Relaxed surfaces of Ca7Rh20B14 (Fmmm)

Miller indices refer to the conventional cell with roughly a = 5.5 Å, b = 9.7 Å, c = 40.4 Å. A slab's termination, or an adsorbate's site, needn't be the most stable one. Unless it was free, the lattice is the bulk crystal's, which may come from another functional.

A (013) slab with C added as an adsorbate (28 B, 1 C, 14 Ca and 40 Rh atoms), relaxed in r2SCAN with the first 49 atoms held:
83
Lattice="5.5346 0 0 0 24.8384 0 0 0 23.3567" pbc="T T F"
Ca 0 6.007 6.404
B 2.767 2.288 6.81
Ca 0 20.918 7.004
B 0 24.081 7.021
Rh 1.377 0.811 7.135
Rh 4.158 0.811 7.135
B 0 9.695 7.252
Rh 2.767 4.192 7.365
B 2.767 6.461 7.62
Rh 1.403 8.125 7.565
Rh 4.131 8.125 7.565
Rh 0 11.694 7.714
B 2.767 17.195 7.676
Rh 1.4 15.582 7.947
Rh 4.135 15.582 7.947
Ca 2.767 11.069 8.041
Rh 2.767 19.198 8.048
B 0 13.997 8.104
B 2.767 21.42 8.212
Rh 1.401 23.119 8.218
Rh 4.134 23.119 8.218
Ca 0 3.262 8.304
B 2.767 24.741 8.31
B 0 7.421 8.912
Ca 0 18.214 8.884
Rh 2.767 1.944 9.178
Rh 1.387 5.745 9.167
Rh 4.148 5.745 9.167
B 2.767 14.916 9.303
B 2.767 4.096 9.443
Rh 0 9.563 9.414
Rh 1.384 13.258 9.536
Rh 4.151 13.258 9.536
B 0 22.517 9.649
B 0 11.65 9.756
Rh 2.767 17.04 9.832
Rh 1.378 20.823 9.813
Rh 4.156 20.823 9.813
Ca 0 0.599 9.902
B 2.767 19.162 10.104
Ca 2.767 8.555 10.201
Ca 0 15.718 10.656
B 0 5.112 10.753
Rh 1.389 3.45 11.044
Rh 4.146 3.45 11.044
Rh 0 7.233 11.025
Ca 2.767 23.674 10.955
B 2.767 12.624 11.101
B 2.767 1.756 11.207
Rh 1.396 11.047 11.302
Rh 4.16 11.005 11.325
Rh 2.767 14.71 11.439
B 0.001 20.181 11.412
B 5.528 9.381 11.559
Rh 1.382 18.528 11.689
Rh 4.155 18.528 11.692
Rh 0 22.338 11.68
B 2.77 16.852 11.945
Ca 2.607 6.062 11.992
Rh 1.373 1.168 12.648
Rh 4.17 1.166 12.645
Ca 2.77 21.015 12.555
B 0.005 24.385 12.556
B 0.002 2.864 12.667
B 2.835 10.236 12.742
Rh 5.411 5.003 12.825
Ca 0.003 13.198 12.81
Rh 4.162 8.612 12.923
Rh 1.393 8.768 12.869
Rh 2.774 12.59 13.149
B 0.003 17.812 13.233
Rh 1.365 16.147 13.287
Rh 4.171 16.145 13.29
C 4.483 6.638 13.527
B 0.355 7.142 13.476
Rh 0.002 20.085 13.487
B 2.774 14.577 13.601
Rh 1.395 23.473 13.726
Rh 4.148 23.472 13.726
B 2.772 0.207 13.837
Ca 2.786 3.424 13.856
B 0.006 21.99 14.035
Ca 2.766 18.264 14.451

A (013) slab with C added as an adsorbate (28 B, 1 C, 14 Ca and 40 Rh atoms), relaxed in r2SCAN with the first 49 atoms held:
83
Lattice="5.5346 0 0 0 24.8384 0 0 0 23.3567" pbc="T T F"
Ca 0 6.007 6.404
B 2.767 2.288 6.81
Ca 0 20.918 7.004
B 0 24.081 7.021
Rh 1.377 0.811 7.135
Rh 4.158 0.811 7.135
B 0 9.695 7.252
Rh 2.767 4.192 7.365
B 2.767 6.461 7.62
Rh 1.403 8.125 7.565
Rh 4.131 8.125 7.565
Rh 0 11.694 7.714
B 2.767 17.195 7.676
Rh 1.4 15.582 7.947
Rh 4.135 15.582 7.947
Ca 2.767 11.069 8.041
Rh 2.767 19.198 8.048
B 0 13.997 8.104
B 2.767 21.42 8.212
Rh 1.401 23.119 8.218
Rh 4.134 23.119 8.218
Ca 0 3.262 8.304
B 2.767 24.741 8.31
B 0 7.421 8.912
Ca 0 18.214 8.884
Rh 2.767 1.944 9.178
Rh 1.387 5.745 9.167
Rh 4.148 5.745 9.167
B 2.767 14.916 9.303
B 2.767 4.096 9.443
Rh 0 9.563 9.414
Rh 1.384 13.258 9.536
Rh 4.151 13.258 9.536
B 0 22.517 9.649
B 0 11.65 9.756
Rh 2.767 17.04 9.832
Rh 1.378 20.823 9.813
Rh 4.156 20.823 9.813
Ca 0 0.599 9.902
B 2.767 19.162 10.104
Ca 2.767 8.555 10.201
Ca 0 15.718 10.656
B 0 5.112 10.753
Rh 1.389 3.45 11.044
Rh 4.146 3.45 11.044
Rh 0 7.233 11.025
Ca 2.767 23.674 10.955
B 2.767 12.624 11.101
B 2.767 1.756 11.207
Rh 1.388 11.001 11.3
Rh 4.147 11.001 11.3
Rh 2.767 14.7 11.433
B 0 20.22 11.397
B 0 9.357 11.555
Rh 0 22.428 11.632
Rh 1.372 18.548 11.704
Rh 4.163 18.548 11.704
Ca 2.767 6.061 11.97
B 2.767 16.851 11.98
B 0 24.383 12.532
Rh 1.372 1.161 12.644
Rh 4.163 1.161 12.644
B 0 2.853 12.634
Ca 2.767 20.984 12.552
Rh 0 5.076 12.808
B 2.767 10.269 12.75
Ca 0 13.203 12.779
Rh 1.367 8.688 12.91
Rh 4.167 8.688 12.91
Rh 2.767 12.52 13.132
B 0 7.075 13.179
Rh 1.403 16.069 13.364
Rh 4.132 16.069 13.364
Rh 0 20.301 13.448
B 2.767 14.529 13.578
B 0 18.3 13.679
Rh 1.395 23.466 13.716
Rh 4.139 23.466 13.716
B 2.767 0.19 13.852
Ca 2.767 3.36 13.855
B 0 22.118 14.264
C 0 17.012 14.392
Ca 2.767 18.228 14.58

A (013) slab with O added as an adsorbate (28 B, 14 Ca, 1 O and 40 Rh atoms), relaxed in r2SCAN with the first 49 atoms held:
83
Lattice="5.5346 0 0 0 24.8384 0 0 0 23.3567" pbc="T T F"
Ca 0 6.007 6.404
B 2.767 2.288 6.81
Ca 0 20.918 7.004
B 0 24.081 7.021
Rh 1.377 0.811 7.135
Rh 4.158 0.811 7.135
B 0 9.695 7.252
Rh 2.767 4.192 7.365
B 2.767 6.461 7.62
Rh 1.403 8.125 7.565
Rh 4.131 8.125 7.565
Rh 0 11.694 7.714
B 2.767 17.195 7.676
Rh 1.4 15.582 7.947
Rh 4.135 15.582 7.947
Ca 2.767 11.069 8.041
Rh 2.767 19.198 8.048
B 0 13.997 8.104
B 2.767 21.42 8.212
Rh 1.401 23.119 8.218
Rh 4.134 23.119 8.218
Ca 0 3.262 8.304
B 2.767 24.741 8.31
B 0 7.421 8.912
Ca 0 18.214 8.884
Rh 2.767 1.944 9.178
Rh 1.387 5.745 9.167
Rh 4.148 5.745 9.167
B 2.767 14.916 9.303
B 2.767 4.096 9.443
Rh 0 9.563 9.414
Rh 1.384 13.258 9.536
Rh 4.151 13.258 9.536
B 0 22.517 9.649
B 0 11.65 9.756
Rh 2.767 17.04 9.832
Rh 1.378 20.823 9.813
Rh 4.156 20.823 9.813
Ca 0 0.599 9.902
B 2.767 19.162 10.104
Ca 2.767 8.555 10.201
Ca 0 15.718 10.656
B 0 5.112 10.753
Rh 1.389 3.45 11.044
Rh 4.146 3.45 11.044
Rh 0 7.233 11.025
Ca 2.767 23.674 10.955
B 2.767 12.624 11.101
B 2.767 1.756 11.207
Rh 1.382 11.017 11.322
Rh 4.147 11.016 11.322
Rh 2.766 14.715 11.442
B 5.525 20.209 11.457
B 0 9.361 11.558
Rh 1.373 18.51 11.624
Rh 4.167 18.536 11.669
Rh 0.009 22.36 11.669
Ca 2.768 6.054 11.984
B 2.77 16.875 11.955
Ca 2.845 20.978 12.494
Rh 1.344 1.114 12.596
Rh 4.163 1.139 12.615
B 5.528 2.817 12.606
B 5.492 24.328 12.584
Rh 5.534 5.075 12.808
B 2.766 10.285 12.755
Ca 5.526 13.205 12.801
Rh 1.369 8.692 12.909
Rh 4.167 8.692 12.91
Rh 2.761 12.596 13.145
B 5.53 7.08 13.178
Rh 1.337 16.173 13.271
Rh 4.167 16.174 13.287
B 5.525 17.877 13.283
Rh 0.067 19.97 13.492
B 2.763 14.62 13.593
B 2.754 0.024 13.732
Ca 2.723 3.294 13.828
Rh 1.365 23.414 13.801
Rh 4.145 23.454 13.769
Ca 2.701 18.344 14.498
B 1.534 21.67 14.683
O 1.869 20.455 14.957

A (013) slab with O added as an adsorbate (28 B, 14 Ca, 1 O and 40 Rh atoms), relaxed in r2SCAN with the first 49 atoms held:
83
Lattice="5.5346 0 0 0 24.8384 0 0 0 23.3567" pbc="T T F"
Ca 0 6.007 6.404
B 2.767 2.288 6.81
Ca 0 20.918 7.004
B 0 24.081 7.021
Rh 1.377 0.811 7.135
Rh 4.158 0.811 7.135
B 0 9.695 7.252
Rh 2.767 4.192 7.365
B 2.767 6.461 7.62
Rh 1.403 8.125 7.565
Rh 4.131 8.125 7.565
Rh 0 11.694 7.714
B 2.767 17.195 7.676
Rh 1.4 15.582 7.947
Rh 4.135 15.582 7.947
Ca 2.767 11.069 8.041
Rh 2.767 19.198 8.048
B 0 13.997 8.104
B 2.767 21.42 8.212
Rh 1.401 23.119 8.218
Rh 4.134 23.119 8.218
Ca 0 3.262 8.304
B 2.767 24.741 8.31
B 0 7.421 8.912
Ca 0 18.214 8.884
Rh 2.767 1.944 9.178
Rh 1.387 5.745 9.167
Rh 4.148 5.745 9.167
B 2.767 14.916 9.303
B 2.767 4.096 9.443
Rh 0 9.563 9.414
Rh 1.384 13.258 9.536
Rh 4.151 13.258 9.536
B 0 22.517 9.649
B 0 11.65 9.756
Rh 2.767 17.04 9.832
Rh 1.378 20.823 9.813
Rh 4.156 20.823 9.813
Ca 0 0.599 9.902
B 2.767 19.162 10.104
Ca 2.767 8.555 10.201
Ca 0 15.718 10.656
B 0 5.112 10.753
Rh 1.389 3.45 11.044
Rh 4.146 3.45 11.044
Rh 0 7.233 11.025
Ca 2.767 23.674 10.955
B 2.767 12.624 11.101
B 2.767 1.756 11.207
Rh 1.384 11.016 11.323
Rh 4.151 11.016 11.323
Rh 2.767 14.711 11.443
B 5.534 20.191 11.422
B 0 9.361 11.559
Rh 1.377 18.527 11.685
Rh 4.158 18.526 11.685
Rh 0.001 22.348 11.69
B 2.767 16.857 11.947
Ca 2.769 6.006 12.012
B 0 2.767 12.54
Ca 2.768 21.008 12.543
Rh 1.365 1.147 12.585
Rh 4.17 1.15 12.585
B 0 24.384 12.578
B 2.767 10.269 12.747
Rh 0.003 5.081 12.808
Ca 0 13.205 12.813
Rh 1.367 8.684 12.907
Rh 4.167 8.684 12.907
Rh 2.767 12.585 13.144
B -0.001 7.074 13.185
B 0 17.836 13.238
Rh 1.361 16.157 13.289
Rh 4.173 16.157 13.289
Rh 0.001 20.113 13.486
B 2.767 14.589 13.599
Rh 1.429 23.48 13.724
Rh 4.095 23.485 13.722
B 5.527 22.07 13.997
Ca 2.764 3.217 14.112
B 2.768 0.471 14.24
Ca 2.767 18.272 14.45
O 2.759 1.314 15.224

A (013) slab (28 B, 14 Ca and 40 Rh atoms), relaxed in r2SCAN with the first 49 atoms held:
82
Lattice="5.5346 0 0 0 24.8384 0 0 0 23.3567" pbc="T T F"
Ca 0 6.007 6.404
B 2.767 2.288 6.81
Ca 0 20.918 7.004
B 0 24.081 7.021
Rh 1.377 0.811 7.135
Rh 4.158 0.811 7.135
B 0 9.695 7.252
Rh 2.767 4.192 7.365
B 2.767 6.461 7.62
Rh 1.403 8.125 7.565
Rh 4.131 8.125 7.565
Rh 0 11.694 7.714
B 2.767 17.195 7.676
Rh 1.4 15.582 7.947
Rh 4.135 15.582 7.947
Ca 2.767 11.069 8.041
Rh 2.767 19.198 8.048
B 0 13.997 8.104
B 2.767 21.42 8.212
Rh 1.401 23.119 8.218
Rh 4.134 23.119 8.218
Ca 0 3.262 8.304
B 2.767 24.741 8.31
B 0 7.421 8.912
Ca 0 18.214 8.884
Rh 2.767 1.944 9.178
Rh 1.387 5.745 9.167
Rh 4.148 5.745 9.167
B 2.767 14.916 9.303
B 2.767 4.096 9.443
Rh 0 9.563 9.414
Rh 1.384 13.258 9.536
Rh 4.151 13.258 9.536
B 0 22.517 9.649
B 0 11.65 9.756
Rh 2.767 17.04 9.832
Rh 1.378 20.823 9.813
Rh 4.156 20.823 9.813
Ca 0 0.599 9.902
B 2.767 19.162 10.104
Ca 2.767 8.555 10.201
Ca 0 15.718 10.656
B 0 5.112 10.753
Rh 1.389 3.45 11.044
Rh 4.146 3.45 11.044
Rh 0 7.233 11.025
Ca 2.767 23.674 10.955
B 2.767 12.624 11.101
B 2.767 1.756 11.207
Rh 1.384 11.015 11.32
Rh 4.151 11.015 11.32
Rh 2.766 14.71 11.442
B 0 20.176 11.409
B 0 9.358 11.556
Rh 1.381 18.527 11.689
Rh 4.155 18.527 11.69
Rh 5.533 22.331 11.68
B 2.767 16.854 11.946
Ca 2.768 6.06 11.97
B 5.533 24.368 12.548
Rh 1.368 1.152 12.637
Rh 4.169 1.155 12.639
B 0.002 2.851 12.639
Ca 2.77 21.011 12.552
Rh 5.532 5.075 12.809
B 2.768 10.276 12.753
Ca 0.001 13.205 12.811
Rh 1.368 8.691 12.91
Rh 4.168 8.692 12.91
Rh 2.769 12.578 13.142
B 0.002 7.079 13.18
B 5.533 17.812 13.237
Rh 1.361 16.147 13.288
Rh 4.17 16.145 13.289
Rh 0.003 20.08 13.488
B 2.764 14.58 13.605
Rh 1.391 23.461 13.725
Rh 4.143 23.465 13.724
B 2.766 0.19 13.836
Ca 2.758 3.355 13.848
B 0 21.982 14.04
Ca 2.766 18.262 14.451

A (117) slab with C added as an adsorbate (28 B, 1 C, 14 Ca and 40 Rh atoms), relaxed in r2SCAN with the first 43 atoms held:
83
Lattice="5.5702 0 0 -1.5169 26.2535 0 0 0 22.3184" pbc="T T F"
Ca 2.585 23.215 6.154
Ca 1.111 5.063 6.407
B 1.247 0.914 6.948
B 2.602 19.511 6.869
B -0.198 11.969 6.966
Rh 3.936 6.194 7.21
Rh 2.589 17.494 7.244
Rh 1.179 21.056 7.224
Rh 4.017 21.061 7.217
Rh -0.198 25.116 7.162
Rh 2.634 2.473 7.272
B 4.041 4.145 7.311
Rh -0.216 9.963 7.293
Rh 1.178 13.537 7.314
Rh 3.993 13.542 7.307
B -0.186 22.77 7.31
Rh 5.411 2.538 7.388
B 2.586 15.122 7.541
B -0.229 7.624 7.567
Ca -0.196 18.134 7.725
Ca 2.569 10.652 7.77
Ca 2.588 26.009 8.07
B 2.52 6.659 8.6
B 2.6 21.706 8.584
B 1.259 3.038 8.731
B -0.2 14.177 8.659
Rh 1.176 8.227 8.933
Rh 1.203 23.394 8.877
Rh 3.994 23.378 8.856
Rh 2.622 4.592 8.964
Rh 3.954 8.304 9.025
Rh 1.202 15.818 8.977
Rh 3.975 15.819 8.974
Rh 2.596 19.564 9.026
Rh 1.344 0.875 9.065
Rh -0.208 11.993 9.122
B -0.175 24.99 9.192
B -0.227 9.899 9.346
B 2.59 17.434 9.268
Ca -0.158 5.455 9.642
Ca 2.584 13.151 9.922
Ca -0.19 20.683 9.896
Ca 4.069 2.125 10.177
B 2.622 23.928 10.471
B 2.57 8.856 10.592
B -0.197 16.39 10.558
Rh 2.601 21.835 10.698
Rh 2.568 6.705 10.765
Rh -0.2 14.262 10.794
Rh 1.195 18.01 10.844
Rh 3.993 18.011 10.845
Rh 4.019 25.508 10.789
Rh 1.273 2.988 10.863
Rh 1.18 10.446 10.895
Rh 3.943 10.462 10.939
Rh 1.228 25.607 10.887
B 2.646 4.515 11.079
B 1.399 0.913 11.213
B -0.213 12.116 11.239
B 2.597 19.651 11.162
Ca -0.296 7.828 11.768
Ca 2.593 15.697 12.094
Ca -0.172 23.173 12.054
B 2.652 26.207 12.238
Rh 4.158 4.976 12.342
B -0.187 18.71 12.272
Rh 1.22 20.29 12.507
Rh 3.971 20.283 12.517
Rh 2.613 23.864 12.524
Rh 0.028 1.337 12.633
B -0.016 3.411 12.58
Rh 1.272 5.156 12.558
Rh 2.466 8.813 12.648
B 2.577 10.98 12.594
Rh 1.226 12.756 12.588
Rh 3.937 12.76 12.599
Rh -0.192 16.32 12.579
B -0.2 14.291 12.943
B 2.609 21.862 12.851
B 3.019 6.554 12.994
C 1.632 7.092 13.222
Ca 2.837 2.573 13.405
Ca -0.195 10.569 13.656

A (117) slab with C added as an adsorbate (28 B, 1 C, 14 Ca and 40 Rh atoms), relaxed in r2SCAN with the first 43 atoms held:
83
Lattice="5.5702 0 0 -1.5169 26.2535 0 0 0 22.3184" pbc="T T F"
Ca 2.585 23.215 6.154
Ca 1.111 5.063 6.407
B 1.247 0.914 6.948
B 2.602 19.511 6.869
B -0.198 11.969 6.966
Rh 3.936 6.194 7.21
Rh 2.589 17.494 7.244
Rh 1.179 21.056 7.224
Rh 4.017 21.061 7.217
Rh -0.198 25.116 7.162
Rh 2.634 2.473 7.272
B 4.041 4.145 7.311
Rh -0.216 9.963 7.293
Rh 1.178 13.537 7.314
Rh 3.993 13.542 7.307
B -0.186 22.77 7.31
Rh 5.411 2.538 7.388
B 2.586 15.122 7.541
B -0.229 7.624 7.567
Ca -0.196 18.134 7.725
Ca 2.569 10.652 7.77
Ca 2.588 26.009 8.07
B 2.52 6.659 8.6
B 2.6 21.706 8.584
B 1.259 3.038 8.731
B -0.2 14.177 8.659
Rh 1.176 8.227 8.933
Rh 1.203 23.394 8.877
Rh 3.994 23.378 8.856
Rh 2.622 4.592 8.964
Rh 3.954 8.304 9.025
Rh 1.202 15.818 8.977
Rh 3.975 15.819 8.974
Rh 2.596 19.564 9.026
Rh 1.344 0.875 9.065
Rh -0.208 11.993 9.122
B -0.175 24.99 9.192
B -0.227 9.899 9.346
B 2.59 17.434 9.268
Ca -0.158 5.455 9.642
Ca 2.584 13.151 9.922
Ca -0.19 20.683 9.896
Ca 4.069 2.125 10.177
B -0.197 16.401 10.549
B 2.617 23.926 10.471
B 2.567 8.832 10.631
Rh 2.601 21.835 10.698
Rh 1.285 2.967 10.836
Rh 2.578 6.703 10.816
Rh -0.196 14.275 10.792
Rh 1.193 18.018 10.838
Rh 3.992 18.02 10.84
Rh 4.013 25.499 10.785
Rh 1.187 10.471 10.897
Rh 3.947 10.488 10.908
Rh 1.221 25.603 10.891
B 2.643 4.535 11.035
B 1.373 0.9 11.204
B -0.212 12.129 11.234
B 2.595 19.655 11.161
Ca -0.206 7.799 11.801
Ca 2.59 15.704 12.089
Ca -0.174 23.169 12.056
B -0.19 18.709 12.28
B 2.636 26.179 12.255
B -0.123 3.385 12.545
Rh 4.056 4.912 12.471
B 2.58 11.084 12.52
Rh 1.217 20.291 12.507
Rh 3.97 20.286 12.517
Rh 2.61 23.861 12.527
Rh -0.007 1.338 12.609
Rh 1.259 4.974 12.573
Rh 2.56 8.869 12.648
Rh 1.21 12.792 12.594
Rh 3.939 12.793 12.593
Rh -0.194 16.349 12.574
B 2.598 21.857 12.856
B -0.204 14.333 12.952
B 2.591 6.925 13.23
Ca 2.77 2.475 13.497
Ca -0.218 10.61 13.638
C 2.72 5.529 13.772

A (117) slab with O added as an adsorbate (28 B, 14 Ca, 1 O and 40 Rh atoms), relaxed in r2SCAN with the first 43 atoms held:
83
Lattice="5.5702 0 0 -1.5169 26.2535 0 0 0 22.3184" pbc="T T F"
Ca 2.585 23.215 6.154
Ca 1.111 5.063 6.407
B 1.247 0.914 6.948
B 2.602 19.511 6.869
B -0.198 11.969 6.966
Rh 3.936 6.194 7.21
Rh 2.589 17.494 7.244
Rh 1.179 21.056 7.224
Rh 4.017 21.061 7.217
Rh -0.198 25.116 7.162
Rh 2.634 2.473 7.272
B 4.041 4.145 7.311
Rh -0.216 9.963 7.293
Rh 1.178 13.537 7.314
Rh 3.993 13.542 7.307
B -0.186 22.77 7.31
Rh 5.411 2.538 7.388
B 2.586 15.122 7.541
B -0.229 7.624 7.567
Ca -0.196 18.134 7.725
Ca 2.569 10.652 7.77
Ca 2.588 26.009 8.07
B 2.52 6.659 8.6
B 2.6 21.706 8.584
B 1.259 3.038 8.731
B -0.2 14.177 8.659
Rh 1.176 8.227 8.933
Rh 1.203 23.394 8.877
Rh 3.994 23.378 8.856
Rh 2.622 4.592 8.964
Rh 3.954 8.304 9.025
Rh 1.202 15.818 8.977
Rh 3.975 15.819 8.974
Rh 2.596 19.564 9.026
Rh 1.344 0.875 9.065
Rh -0.208 11.993 9.122
B -0.175 24.99 9.192
B -0.227 9.899 9.346
B 2.59 17.434 9.268
Ca -0.158 5.455 9.642
Ca 2.584 13.151 9.922
Ca -0.19 20.683 9.896
Ca 4.069 2.125 10.177
B 2.631 23.939 10.455
B 2.571 8.85 10.622
B -0.196 16.397 10.55
Rh 2.568 6.715 10.748
Rh 2.603 21.815 10.681
Rh 1.33 2.993 10.845
Rh -0.198 14.268 10.792
Rh 1.194 18.01 10.84
Rh 3.991 18.011 10.838
Rh 1.223 25.595 10.843
Rh 3.978 25.566 10.792
Rh 1.193 10.446 10.938
Rh 3.97 10.466 10.957
B 2.671 4.553 11.084
B 1.396 0.901 11.248
B -0.205 12.129 11.238
B 2.594 19.657 11.161
Ca -0.193 7.85 11.732
Ca -0.202 23.202 11.997
Ca 2.589 15.7 12.099
B -0.192 18.695 12.276
Rh 4.085 5.08 12.424
B -0.082 3.494 12.457
Rh 1.284 5.151 12.53
B 2.582 11.066 12.511
Rh 1.212 20.291 12.504
Rh 3.97 20.269 12.52
Rh 2.58 23.833 12.485
B 2.294 26.148 12.524
Rh 0.019 1.506 12.609
Rh 1.217 12.784 12.597
Rh 3.944 12.78 12.6
Rh -0.195 16.34 12.574
Rh 2.596 8.734 12.654
B 2.584 21.836 12.84
B 2.68 6.688 12.878
B -0.204 14.321 12.953
Ca 2.727 2.598 13.514
O 3.858 0.612 13.626
Ca -0.199 10.628 13.662

A (117) slab with O added as an adsorbate (28 B, 14 Ca, 1 O and 40 Rh atoms), relaxed in r2SCAN with the first 43 atoms held:
83
Lattice="5.5702 0 0 -1.5169 26.2535 0 0 0 22.3184" pbc="T T F"
Ca 2.585 23.215 6.154
Ca 1.111 5.063 6.407
B 1.247 0.914 6.948
B 2.602 19.511 6.869
B -0.198 11.969 6.966
Rh 3.936 6.194 7.21
Rh 2.589 17.494 7.244
Rh 1.179 21.056 7.224
Rh 4.017 21.061 7.217
Rh -0.198 25.116 7.162
Rh 2.634 2.473 7.272
B 4.041 4.145 7.311
Rh -0.216 9.963 7.293
Rh 1.178 13.537 7.314
Rh 3.993 13.542 7.307
B -0.186 22.77 7.31
Rh 5.411 2.538 7.388
B 2.586 15.122 7.541
B -0.229 7.624 7.567
Ca -0.196 18.134 7.725
Ca 2.569 10.652 7.77
Ca 2.588 26.009 8.07
B 2.52 6.659 8.6
B 2.6 21.706 8.584
B 1.259 3.038 8.731
B -0.2 14.177 8.659
Rh 1.176 8.227 8.933
Rh 1.203 23.394 8.877
Rh 3.994 23.378 8.856
Rh 2.622 4.592 8.964
Rh 3.954 8.304 9.025
Rh 1.202 15.818 8.977
Rh 3.975 15.819 8.974
Rh 2.596 19.564 9.026
Rh 1.344 0.875 9.065
Rh -0.208 11.993 9.122
B -0.175 24.99 9.192
B -0.227 9.899 9.346
B 2.59 17.434 9.268
Ca -0.158 5.455 9.642
Ca 2.584 13.151 9.922
Ca -0.19 20.683 9.896
Ca 4.069 2.125 10.177
B -0.197 16.4 10.549
B 2.626 23.925 10.47
B 2.562 8.825 10.647
Rh 2.602 21.835 10.697
Rh 1.318 2.953 10.844
Rh 2.523 6.711 10.785
Rh -0.197 14.274 10.79
Rh 1.192 18.02 10.838
Rh 3.993 18.022 10.838
Rh 4.019 25.52 10.794
Rh 1.173 10.444 10.912
Rh 3.933 10.484 10.885
Rh 1.232 25.599 10.875
B 2.699 4.509 11.07
B 1.404 0.893 11.216
B -0.224 12.122 11.23
B 2.596 19.654 11.162
Ca -0.261 7.781 11.876
Ca -0.172 23.176 12.048
Ca 2.584 15.714 12.086
B -0.189 18.711 12.28
B 2.637 26.189 12.253
Rh 4.155 4.916 12.38
B -0.041 3.41 12.458
Rh 1.384 5.063 12.548
B 2.551 11.077 12.534
Rh 1.218 20.294 12.506
Rh 3.97 20.286 12.517
Rh 2.614 23.865 12.524
Rh 0.003 1.354 12.611
Rh 1.195 12.795 12.589
Rh 3.908 12.803 12.576
Rh -0.199 16.347 12.573
Rh 2.56 8.977 12.693
B 2.6 21.861 12.854
B -0.23 14.332 12.951
B 2.721 6.611 13.109
Ca 2.839 2.437 13.399
Ca -0.263 10.662 13.629
O 3.649 7.312 13.716

A (117) slab (28 B, 14 Ca and 40 Rh atoms), relaxed in r2SCAN with the first 43 atoms held:
82
Lattice="5.5702 0 0 -1.5169 26.2535 0 0 0 22.3184" pbc="T T F"
Ca 2.585 23.215 6.154
Ca 1.111 5.063 6.407
B 1.247 0.914 6.948
B 2.602 19.511 6.869
B -0.198 11.969 6.966
Rh 3.936 6.194 7.21
Rh 2.589 17.494 7.244
Rh 1.179 21.056 7.224
Rh 4.017 21.061 7.217
Rh -0.198 25.116 7.162
Rh 2.634 2.473 7.272
B 4.041 4.145 7.311
Rh -0.216 9.963 7.293
Rh 1.178 13.537 7.314
Rh 3.993 13.542 7.307
B -0.186 22.77 7.31
Rh 5.411 2.538 7.388
B 2.586 15.122 7.541
B -0.229 7.624 7.567
Ca -0.196 18.134 7.725
Ca 2.569 10.652 7.77
Ca 2.588 26.009 8.07
B 2.52 6.659 8.6
B 2.6 21.706 8.584
B 1.259 3.038 8.731
B -0.2 14.177 8.659
Rh 1.176 8.227 8.933
Rh 1.203 23.394 8.877
Rh 3.994 23.378 8.856
Rh 2.622 4.592 8.964
Rh 3.954 8.304 9.025
Rh 1.202 15.818 8.977
Rh 3.975 15.819 8.974
Rh 2.596 19.564 9.026
Rh 1.344 0.875 9.065
Rh -0.208 11.993 9.122
B -0.175 24.99 9.192
B -0.227 9.899 9.346
B 2.59 17.434 9.268
Ca -0.158 5.455 9.642
Ca 2.584 13.151 9.922
Ca -0.19 20.683 9.896
Ca 4.069 2.125 10.177
B -0.197 16.4 10.549
B 2.62 23.934 10.47
B 2.571 8.845 10.625
Rh 2.602 21.839 10.697
Rh 2.568 6.704 10.754
Rh -0.196 14.27 10.792
Rh 1.196 18.017 10.841
Rh 3.994 18.019 10.841
Rh 4.01 25.532 10.795
Rh 1.292 2.987 10.854
Rh 1.19 10.438 10.944
Rh 1.219 25.608 10.883
Rh 3.969 10.457 10.959
B 2.654 4.542 11.088
B 1.389 0.92 11.221
B -0.206 12.127 11.236
B 2.596 19.657 11.161
Ca -0.19 7.825 11.748
Ca -0.183 23.181 12.04
Ca 2.594 15.701 12.093
B -0.188 18.714 12.277
B 2.623 26.211 12.251
Rh 4.072 5.043 12.431
B -0.121 3.437 12.51
Rh 1.28 5.104 12.546
B 2.583 11.072 12.5
Rh 1.216 20.298 12.504
Rh 3.969 20.287 12.518
Rh 2.603 23.871 12.522
Rh -0.027 1.388 12.608
Rh 1.214 12.782 12.596
Rh 3.946 12.777 12.599
Rh -0.191 16.343 12.573
Rh 2.596 8.715 12.657
B 2.672 6.665 12.871
B -0.201 14.326 12.95
B 2.602 21.867 12.851
Ca 2.8 2.517 13.412
Ca -0.197 10.62 13.66
